Relaxed structures from a DFT study of one Zn atom on free-standing graphene with a divacancy whose 4 rim atoms are replaced by N

They can include metastable forms and reference structures, such as a clean host or a free molecule. Learned potentials proposed many of the starting structures, and made any amorphous part.

A slab (C66N4Zn), relaxed in r2SCAN+rVV10:
71
Lattice="14.7285 0 0 -7.3642 12.7552 0 0 0 14" pbc="T T F"
Zn -0.002 0 7.004
C 9.222 0.339 6.989
C 11.714 0.275 6.98
C 4.282 0.385 7.028
C 6.747 0.357 7.009
N 1.88 0.481 7.035
C 11.756 1.716 7.002
C 1.893 1.836 7.048
C 4.314 1.798 7.038
C 6.773 1.77 7.015
C 9.251 1.755 6.998
N -0.526 1.87 7.035
C 10.502 2.439 7.002
C 3.098 2.532 7.049
C 5.547 2.487 7.028
C 8.014 2.468 7.006
C 12.982 2.473 7.023
C 0.642 2.559 7.048
C -1.81 3.902 7.028
C 3.088 3.938 7.044
C 5.543 3.901 7.02
C 8.004 3.882 7.002
C 10.469 3.865 7.006
C 0.642 3.951 7.048
C -0.602 4.637 7.038
C 1.864 4.645 7.043
C 4.316 4.617 7.025
C 6.77 4.594 7.002
C 9.234 4.58 6.998
C 11.681 4.599 7.015
C -3.067 6.023 7.01
C -0.622 6.049 7.028
C 1.839 6.048 7.025
C 4.297 6.022 7.002
C 6.756 6.003 6.983
C 9.217 6.004 6.989
C 3.064 6.734 7.002
C 5.523 6.708 6.978
C 7.983 6.707 6.976
C 10.428 6.733 6.995
C -1.856 6.752 7.016
C 0.605 6.752 7.02
C 3.045 8.138 6.978
C 5.498 8.111 6.957
C 7.963 8.119 6.964
C -4.32 8.157 6.99
C -1.872 8.176 7.007
C 0.591 8.162 7.002
C 4.273 8.818 6.957
C 6.72 8.805 6.951
C -3.107 8.89 6.999
C -0.643 8.874 7.002
C 1.819 8.854 6.983
C 9.171 8.854 6.975
C 4.263 10.223 6.952
C 6.72 10.197 6.951
C -5.621 10.283 6.98
C -3.141 10.316 7.002
C -0.653 10.288 6.998
C 1.815 10.269 6.975
C 5.468 10.919 6.952
N 7.887 10.886 6.967
C -4.394 11.04 7.002
C -1.889 11 7.005
C 0.589 10.986 6.988
C 3.047 10.957 6.964
N 5.481 12.275 6.967
C -1.861 12.417 7.014
C 0.614 12.399 6.994
C 3.08 12.371 6.975
C -4.352 12.481 7.023

A slab (C66N4Zn), relaxed in r2SCAN+rVV10:
71
Lattice="14.7285 0 0 -7.3642 12.7552 0 0 0 14" pbc="T T F"
Zn -0.002 0 6.974
C 9.222 0.339 7.008
C 11.713 0.275 7.008
C 4.282 0.385 6.985
C 6.747 0.357 6.997
N 1.88 0.481 6.972
C 11.756 1.716 7.005
C 1.893 1.837 6.979
C 4.314 1.799 6.99
C 6.773 1.77 7.004
C 9.251 1.755 7.012
N -0.526 1.87 6.982
C 10.502 2.439 7.012
C 3.098 2.532 6.989
C 5.547 2.487 7.002
C 8.014 2.468 7.013
C 12.982 2.473 6.996
C 0.642 2.559 6.983
C -1.81 3.902 7
C 3.088 3.938 7.002
C 5.543 3.901 7.012
C 8.004 3.882 7.02
C 10.469 3.865 7.015
C 0.642 3.951 6.994
C -0.602 4.637 6.997
C 1.864 4.645 7.003
C 4.316 4.617 7.011
C 6.77 4.594 7.021
C 9.234 4.58 7.021
C 11.681 4.599 7.009
C -3.067 6.023 7.008
C -0.622 6.048 7
C 1.838 6.048 7.008
C 4.297 6.022 7.019
C 6.756 6.004 7.027
C 9.217 6.004 7.022
C 3.064 6.734 7.014
C 5.523 6.708 7.026
C 7.983 6.707 7.027
C 10.428 6.733 7.014
C -1.856 6.752 7.001
C 0.605 6.752 7.002
C 3.045 8.138 7.015
C 5.498 8.111 7.028
C 7.963 8.119 7.024
C -4.32 8.157 7.009
C -1.872 8.176 6.997
C 0.591 8.162 7
C 4.273 8.818 7.023
C 6.72 8.805 7.027
C -3.107 8.89 6.998
C -0.643 8.874 6.994
C 1.819 8.854 7.005
C 9.171 8.854 7.013
C 4.263 10.223 7.02
C 6.72 10.197 7.018
C -5.621 10.283 7.002
C -3.141 10.316 6.991
C -0.653 10.288 6.992
C 1.815 10.269 7.004
C 5.469 10.919 7.018
N 7.887 10.886 7.004
C -4.394 11.04 6.989
C -1.889 11 6.988
C 0.589 10.986 6.997
C 3.047 10.957 7.011
N 5.481 12.275 7.008
C -1.861 12.417 6.989
C 0.614 12.399 7
C 3.08 12.371 7.01
C -4.352 12.481 6.98
